Relaxed crystal structures

Cs2Ti2O5 (C2/m), relaxed in r2SCAN+rVV10:
{"group": "C2/m", "cell": {"a": 11.378, "b": 3.83, "c": 7.425, "beta": 101.52}, "sites": [["Cs", "4i", 0.3949, 0, 0.6489], ["Ti", "4i", 0.1463, 0, 0.9173], ["O", "2a", 0, 0, 0], ["O", "4i", 0.1183, 0, 0.6816], ["O", "4i", 0.322, 0, 0.0187]]}

Cs2Ti2O5 (R-3m), relaxed in r2SCAN+rVV10:
{"group": "R-3m", "cell": {"a": 6.093, "c": 16.345}, "sites": [["Cs", "3a", 0, 0, 0], ["Cs", "3b", 0, 0, 0.5], ["Ti", "6c", 0, 0, 0.2915], ["O", "6c", 0, 0, 0.1885], ["O", "9e", 0.5, 0, 0]]}

Cs2Ti2O5 (P-43m), relaxed in r2SCAN+rVV10:
{"group": "P-43m", "cell": {"a": 7.404}, "sites": [["Cs", "4e", 0.6938, 0.6938, 0.6938], ["Ti", "4e", 0.1534, 0.1534, 0.1534], ["O", "4e", 0.288, 0.288, 0.288], ["O", "6f", 0.281, 0, 0]]}

Cs2Al2O3(O2) (C2/m), relaxed in r2SCAN+rVV10:
{"group": "C2/m", "cell": {"a": 10.096, "b": 5.749, "c": 6.571, "beta": 126.91}, "sites": [["Cs", "4i", 0.6093, 0, 0.3473], ["Al", "4i", 0.869, 0, 0.0887], ["O", "4i", 0.0348, 0, 0.428], ["O", "2a", 0, 0, 0], ["O", "4e", 0.25, 0.25, 0]]}

Na2B2O5 (C2), relaxed in r2SCAN+rVV10:
{"group": "C2", "cell": {"a": 7.822, "b": 4.497, "c": 6.511, "beta": 134.3}, "sites": [["Na", "4c", 0.7813, 0, 0.1792], ["B", "4c", 0.713, -0.0125, 0.5823], ["O", "4c", 0.8706, 0.0246, 0.9125], ["O", "2b", 0, 0.3686, 0.5], ["O", "4c", 0.6673, 0.2755, 0.4496]]}

Li2B2O5 (C2), relaxed in r2SCAN+rVV10:
{"group": "C2", "cell": {"a": 7.562, "b": 4.2, "c": 6.243, "beta": 135.47}, "sites": [["Li", "4c", 0.8209, 0, 0.1816], ["B", "4c", 0.7135, -0.0196, 0.5848], ["O", "4c", 0.8657, 0.1158, 0.9087], ["O", "2b", 0, 0.3231, 0.5], ["O", "4c", 0.6272, 0.2471, 0.3808]]}

Li2Mg2O(O2)2 (P-3m1), relaxed in r2SCAN+rVV10:
{"group": "P-3m1", "cell": {"a": 3.126, "c": 9.784}, "sites": [["Li", "2d", "1/3", "2/3", 0.4098], ["Mg", "2d", "1/3", "2/3", 0.1236], ["O", "1a", 0, 0, 0], ["O", "2d", "1/3", "2/3", 0.7729], ["O", "2d", "1/3", "2/3", 0.6208]]}

Mg2B2O5 (P-1), relaxed in r2SCAN+rVV10:
{"group": "P-1", "cell": {"a": 3.095, "b": 6.148, "c": 9.179, "alpha": 104.32, "beta": 90.05, "gamma": 92.26}, "sites": [["Mg", "2i", 0.73, 0.2095, 0.354], ["Mg", "2i", 0.2341, 0.3732, 0.1027], ["B", "2i", 0.6993, 0.6817, 0.3572], ["B", "2i", 0.3338, 0.8795, 0.1691], ["O", "2i", 0.2641, 0.6954, 0.0533], ["O", "2i", 0.2198, 0.0931, 0.1799], ["O", "2i", 0.7412, 0.4776, 0.2581], ["O", "2i", 0.5596, 0.862, 0.3007], ["O", "2i", 0.7731, 0.7246, 0.5055]]}

Li2B2O5 (P21212), relaxed in r2SCAN+rVV10:
{"group": "P2_12_12", "cell": {"a": 7.259, "b": 4.295, "c": 4.798}, "sites": [["Li", "4c", 0.8847, 0.2822, 0.6136], ["B", "4c", 0.145, 0.1336, 0.0258], ["O", "2a", 0, 0, 0.8572], ["O", "4c", 0.0521, 0.1512, 0.3212], ["O", "4c", 0.1944, 0.4365, 0.9297]]}

Cd2B2O5 (P-1), relaxed in r2SCAN+rVV10:
{"group": "P-1", "cell": {"a": 3.428, "b": 6.33, "c": 9.957, "alpha": 105.59, "beta": 90.5, "gamma": 92.41}, "sites": [["Cd", "2i", 0.7487, 0.2247, 0.3751], ["Cd", "2i", 0.2237, 0.3456, 0.0916], ["B", "2i", 0.6691, 0.6725, 0.3439], ["B", "2i", 0.3175, 0.8742, 0.182], ["O", "2i", 0.2735, 0.7047, 0.0646], ["O", "2i", 0.1906, 0.0795, 0.1984], ["O", "2i", 0.7254, 0.4763, 0.2495], ["O", "2i", 0.5126, 0.8476, 0.302], ["O", "2i", 0.7452, 0.7064, 0.4818]]}
